Relaxed surfaces of V3O8H (P21/m)

Miller indices refer to the conventional cell with roughly a = 6.2 Å, b = 3.6 Å, c = 11.6 Å, beta = 103.3°. A slab's termination, or an adsorbate's site, needn't be the most stable one. Unless it was free, the lattice is the bulk crystal's, which may come from another functional.

A (10-1) slab (4 H, 32 O and 12 V atoms), relaxed in r2SCAN+rVV10:
48
Lattice="3.5581 0 0 0 12.0672 0 0 0 26.2511" pbc="T T F"
O 2.669 3.755 7.317
O 0.89 11.239 7.618
H 0.89 2.02 7.795
O 2.669 6.297 8.282
O 0.89 1.617 8.675
V 2.669 4.534 8.686
O 2.669 8.892 8.915
V 0.89 11.893 9.028
O 0.89 4.499 9.24
V 2.669 7.461 9.606
O 2.669 11.801 9.603
O 2.669 3.024 10.037
O 0.89 7.185 10.135
O 0.89 10.485 10.439
V 0.89 2.736 10.562
O 2.669 5.702 10.922
V 2.669 10.412 11.021
O 0.89 1.292 11.226
V 0.89 5.666 11.485
O 2.669 8.649 11.469
O 0.89 3.899 11.887
H 2.669 8.335 12.389
O 2.669 11.156 12.398
O 0.89 6.444 12.848
O 2.669 2.021 13.403
H 0.89 0.13 13.862
O 0.89 9.377 13.854
O 2.669 4.567 14.364
V 2.669 2.8 14.767
O 0.89 11.884 14.782
O 2.669 7.174 15.025
V 0.89 10.121 15.23
O 0.89 2.764 15.329
V 2.669 5.73 15.689
O 2.669 10.048 15.812
O 2.669 1.281 16.116
O 0.89 5.442 16.215
V 0.89 1.005 16.645
O 0.89 8.733 16.649
O 2.669 3.967 17.011
V 2.669 8.64 17.223
O 0.89 11.641 17.336
V 0.89 3.932 17.565
O 2.669 6.848 17.576
O 0.89 2.169 17.969
H 2.669 6.446 18.456
O 2.669 9.295 18.633
O 0.89 4.711 18.934

A (10-2) slab (6 H, 48 O and 18 V atoms), relaxed in r2SCAN+rVV10 with the first 42 atoms held:
72
Lattice="3.5581 0 0 0 15.1579 0 0 0 31.9917" pbc="T T F"
H 0.89 12.509 11.78
V 0.89 3.4 11.869
V 0.89 10.057 12.176
O 2.669 14.43 12.152
O 0.89 11.845 12.49
O 2.669 9.749 12.664
O 0.89 8.213 12.92
O 2.669 6.117 13.094
O 0.89 3.532 13.433
V 2.669 7.905 13.408
V 2.669 14.563 13.715
H 2.669 5.454 13.804
O 2.669 1.184 14.087
O 0.89 14.299 14.211
O 2.669 12.625 14.312
O 0.89 10.562 14.706
V 0.89 12.154 14.686
O 2.669 8.034 14.968
O 0.89 5.81 15.487
O 2.669 3.283 15.75
V 2.669 1.691 15.77
O 0.89 1.219 16.143
O 2.669 14.704 16.245
O 0.89 12.661 16.369
H 0.89 8.391 16.652
V 0.89 14.44 16.74
V 0.89 5.939 17.048
O 2.669 10.313 17.023
O 0.89 7.727 17.362
O 2.669 5.631 17.536
O 0.89 4.096 17.792
O 2.669 2 17.966
V 2.669 3.788 18.28
O 0.89 14.572 18.304
V 2.669 10.445 18.587
H 2.669 1.336 18.675
O 2.669 12.224 18.958
O 0.89 10.181 19.082
O 2.669 8.507 19.184
O 0.89 6.444 19.578
V 0.89 8.036 19.558
O 2.669 3.916 19.84
O 2.669 3.498 7.197
V 2.669 3.508 8.755
O 2.669 5.27 9.217
O 2.669 1.537 9.272
O 0.89 3.209 9.262
V 0.89 1.139 9.842
O 0.89 14.728 9.777
O 0.89 9.976 10.623
V 2.669 5.783 10.891
O 2.669 7.37 10.852
O 0.89 5.306 11.268
O 2.669 3.619 11.374
O 0.89 1.592 11.517
O 0.89 1.64 20.359
V 2.669 12.748 20.642
O 2.669 14.334 20.603
O 0.89 12.256 21.001
O 2.669 10.573 21.116
O 0.89 8.541 21.238
H 0.89 4.147 21.494
V 0.89 10.328 21.603
V 0.89 1.811 21.918
O 0.89 3.531 22.243
O 2.669 1.494 22.493
O 0.89 15.123 22.745
O 2.669 13.02 22.803
O 0.89 10.464 23.171
V 2.669 14.813 23.209
H 2.669 12.301 23.45
O 2.669 14.85 24.768

A (20-1) slab (8 H, 64 O and 24 V atoms), relaxed in r2SCAN+rVV10 with the first 58 atoms held:
96
Lattice="3.5581 0 0 0 23.1569 0 0 0 31.0737" pbc="T T F"
H 0.89 13.557 11.394
V 2.669 16.371 11.598
V 2.669 19.441 11.749
O 0.89 22.582 11.8
O 0.89 7.756 11.963
O 0.89 10.82 12.119
O 0.89 16.479 12.149
O 0.89 19.311 12.336
O 0.89 13.49 12.363
V 2.669 22.652 12.373
V 0.89 11.905 13.248
O 2.669 15.245 13.284
O 2.669 21.066 13.258
O 2.669 0.579 13.502
O 2.669 18.077 13.471
O 2.669 3.643 13.658
O 2.669 11.974 13.821
O 2.669 9.025 13.917
V 0.89 15.115 13.872
O 2.669 6.347 13.952
V 0.89 18.185 14.022
H 2.669 20.999 14.227
H 0.89 1.919 14.582
V 2.669 4.733 14.787
V 2.669 7.803 14.938
O 0.89 13.893 14.892
O 0.89 16.571 14.857
O 0.89 10.944 14.989
O 0.89 19.274 15.152
O 0.89 4.841 15.338
O 0.89 22.339 15.308
O 0.89 7.673 15.525
O 0.89 1.851 15.552
V 2.669 11.013 15.562
V 0.89 0.266 16.437
O 2.669 9.428 16.446
O 2.669 3.607 16.473
O 2.669 6.439 16.66
O 2.669 12.098 16.691
O 2.669 15.162 16.847
O 2.669 0.335 17.01
V 0.89 3.477 17.06
O 2.669 17.866 17.141
O 2.669 20.544 17.106
V 0.89 6.547 17.211
H 2.669 9.361 17.416
H 0.89 13.437 17.771
O 0.89 4.933 18.046
V 2.669 16.252 17.976
O 0.89 2.255 18.081
V 2.669 19.321 18.127
O 0.89 22.463 18.178
O 0.89 7.636 18.341
O 0.89 10.7 18.497
O 0.89 16.359 18.527
O 0.89 13.37 18.741
O 0.89 19.191 18.714
V 2.669 22.532 18.751
O 2.669 3.619 7.276
O 2.669 6.347 7.456
O 2.669 9.017 7.476
H 0.89 2.112 8.235
V 2.669 4.756 8.365
V 2.669 7.783 8.442
O 0.89 4.911 8.884
O 0.89 22.505 8.883
O 0.89 7.852 9.125
O 0.89 1.991 9.194
V 0.89 0.374 10.05
O 2.669 3.736 10.085
O 2.669 6.601 10.227
O 2.669 15.278 10.467
O 2.669 0.451 10.627
V 0.89 3.604 10.68
O 2.669 20.654 10.721
V 0.89 6.713 10.807
O 2.669 17.981 10.766
O 0.89 5.084 11.62
O 0.89 2.409 11.726
V 0.89 11.779 19.637
O 2.669 20.924 19.625
O 2.669 15.126 19.661
O 2.669 0.406 19.916
O 2.669 17.96 19.851
O 2.669 11.836 20.198
V 0.89 14.987 20.239
V 0.89 18.062 20.4
H 2.669 20.797 20.584
O 0.89 16.454 21.225
O 0.89 10.807 21.35
O 0.89 13.781 21.273
O 0.89 19.156 21.533
V 2.669 10.875 21.981
O 2.669 9.259 22.697
O 2.669 11.885 23.167
H 2.669 9.168 23.656
